Relaxed crystal structures

CoIrBe2 (Fm-3m), no spin, relaxed in r2SCAN:
{"group": "Fm-3m", "cell": {"a": 5.378}, "sites": [["Ir", "4a", 0, 0, 0], ["Co", "4b", 0.5, 0.5, 0.5], ["Be", "8c", 0.25, 0.25, 0.25]]}

CrRu2Ir (Cmcm), relaxed in r2SCAN:
{"group": "Cmcm", "cell": {"a": 5.392, "b": 9.375, "c": 4.288}, "sites": [["Cr", "4c", 0, 0.3328, 0.25], ["Ir", "4c", 0, 0.8323, 0.25], ["Ru", "8g", 0.2533, 0.0827, 0.25]]}

VCo2Ir (P4/mmm), relaxed in r2SCAN:
{"group": "P4/mmm", "cell": {"a": 3.624, "c": 3.666}, "sites": [["V", "1a", 0, 0, 0], ["Ir", "1c", 0.5, 0.5, 0], ["Co", "2e", 0, 0.5, 0.5]]}

VIrBe2 (Fm-3m), relaxed in r2SCAN:
{"group": "Fm-3m", "cell": {"a": 5.599}, "sites": [["Ir", "4a", 0, 0, 0], ["V", "4b", 0.5, 0.5, 0.5], ["Be", "8c", 0.25, 0.25, 0.25]]}

VRh2Ir (Cmcm), relaxed in r2SCAN:
{"group": "Cmcm", "cell": {"a": 5.372, "b": 9.376, "c": 4.298}, "sites": [["V", "4c", 0, 0.3311, 0.25], ["Ir", "4c", 0, 0.8322, 0.25], ["Rh", "8g", 0.2509, 0.0831, 0.25]]}

VRh2Ir (P4/mmm), relaxed in r2SCAN:
{"group": "P4/mmm", "cell": {"a": 3.769, "c": 3.817}, "sites": [["V", "1a", 0, 0, 0], ["Ir", "1c", 0.5, 0.5, 0], ["Rh", "2e", 0, 0.5, 0.5]]}

VRuRhIr (Pmmm), relaxed in r2SCAN:
{"group": "Pmmm", "cell": {"a": 3.776, "b": 3.793, "c": 3.784}, "sites": [["V", "1a", 0, 0, 0], ["Ir", "1f", 0.5, 0.5, 0], ["Ru", "1d", 0.5, 0, 0.5], ["Rh", "1g", 0, 0.5, 0.5]]}

Ru3Ir (P63/mmc), relaxed in r2SCAN:
{"group": "P6_3/mmc", "cell": {"a": 2.701, "c": 51.929}, "sites": [["Ir", "2a", 0, 0, 0], ["Ru", "4f", "1/3", "2/3", 0.0423], ["Ir", "4f", "2/3", "1/3", 0.0847], ["Ru", "4e", 0, 0, 0.1273], ["Ru", "4f", "2/3", "1/3", 0.1679], ["Ru", "4e", 0, 0, 0.2088], ["Ru", "2d", "2/3", "1/3", 0.25]]}

VRu3Rh2Ir2 (Fmmm), relaxed in r2SCAN:
{"group": "Fmmm", "cell": {"a": 7.562, "b": 7.623, "c": 7.573}, "sites": [["V", "4a", 0, 0, 0], ["Ru", "4b", 0, 0, 0.5], ["Rh", "8c", 0, 0.25, 0.25], ["Ru", "8d", 0.25, 0, 0.25], ["Ir", "8e", 0.25, 0.25, 0]]}

V2IrB (Cmcm), relaxed in PBEsol:
{"group": "Cmcm", "cell": {"a": 2.781, "b": 9.116, "c": 7.124}, "sites": [["Ir", "4c", 0, 0.4308, 0.25], ["V", "8f", 0, 0.1393, 0.0592], ["B", "4c", 0, 0.7512, 0.25]]}

Ru3Ir (P63/mmc), relaxed in r2SCAN:
{"group": "P6_3/mmc", "cell": {"a": 5.394, "c": 8.695}, "sites": [["Ir", "2a", 0, 0, 0], ["Ir", "2c", "1/3", "2/3", 0.25], ["Ru", "6g", 0.5, 0, 0], ["Ru", "6h", 0.8323, 0.6646, 0.25]]}

Ru3Ir (R-3m), relaxed in r2SCAN:
{"group": "R-3m", "cell": {"a": 5.407, "c": 38.887}, "sites": [["Ir", "6c", 0, 0, 0.6948], ["Ir", "6c", 0, 0, 0.0839], ["Ir", "6c", 0, 0, 0.8059], ["Ru", "18h", 0.5008, 0.4992, 0.6953], ["Ru", "18h", 0.4995, 0.5005, 0.0841], ["Ru", "18h", 0.5008, 0.4992, 0.8057]]}
